Relaxed point defects in K4ZnP2 (R-3m)

Each is one defect in a periodic cell, named by the atoms that it adds and removes. Nearby atoms may have rearranged, and its site needn't be the most stable one. Unless it was free, the lattice is the bulk crystal's, which may come from another functional.

One Zn vacancy (K36P18Zn8), relaxed in r2SCAN+rVV10:
62
Lattice="-2.7957 8.0705 -8.6566 -5.5914 19.3693 0 8.3872 11.2988 -17.3133" pbc="T T T"
K 2.806 27.395 -24.751
P 5.603 19.358 -24.17
P 2.798 24.177 -23.828
K 0.013 35.538 -22.781
K 5.595 19.353 -20.859
K 2.786 24.27 -20.578
K 0.035 29.07 -20.453
P 5.606 16.155 -19.553
P 2.783 20.986 -19.494
P 0.003 25.853 -19.542
K 2.801 17.76 -18.734
K -0.021 22.601 -18.698
K 2.795 27.442 -18.277
K -0.028 32.307 -18.277
Zn 5.58 16.161 -17.36
Zn -0.031 25.81 -17.352
Zn 2.822 20.991 -17.298
Zn -2.807 30.661 -17.338
K 0.123 29.132 -16.243
K 0.036 19.394 -15.991
K 2.767 24.198 -16.036
K 2.762 14.55 -15.948
P -0.041 16.171 -15.161
P 0.02 25.831 -15.166
P -2.789 30.701 -15.153
P 2.847 20.992 -15.094
K 5.618 12.892 -14.099
K -0.095 12.956 -14.103
K 2.802 17.769 -14.096
K 0.019 22.592 -14.084
K -2.712 27.481 -14.107
K 2.717 11.28 -11.921
K -0.024 16.156 -11.932
K -2.783 20.986 -11.92
K 0.06 25.797 -11.926
K -5.568 25.823 -11.828
P 2.787 8.056 -10.882
P -0.041 12.904 -10.871
P 0.038 22.578 -10.872
P -2.825 17.757 -10.836
K -2.817 14.553 -9.998
K -0.015 19.356 -9.984
K -2.756 24.206 -9.989
K 0.005 9.688 -9.612
Zn 2.82 8.07 -8.692
Zn -0.006 12.947 -8.68
Zn -2.823 17.771 -8.639
Zn -5.563 22.544 -8.626
K -0.118 6.511 -7.608
K -2.795 11.154 -7.59
K -0.01 16.142 -7.294
K -2.755 20.995 -7.329
P 0.012 12.894 -6.492
P -2.803 17.754 -6.438
P -5.612 22.548 -6.432
K -5.575 19.348 -5.632
K -0.043 9.669 -5.457
K -2.803 14.45 -5.436
K -0.018 3.205 -3.144
P -2.797 14.557 -2.161
K -2.809 11.286 -1.425
P -5.617 19.387 -0.58
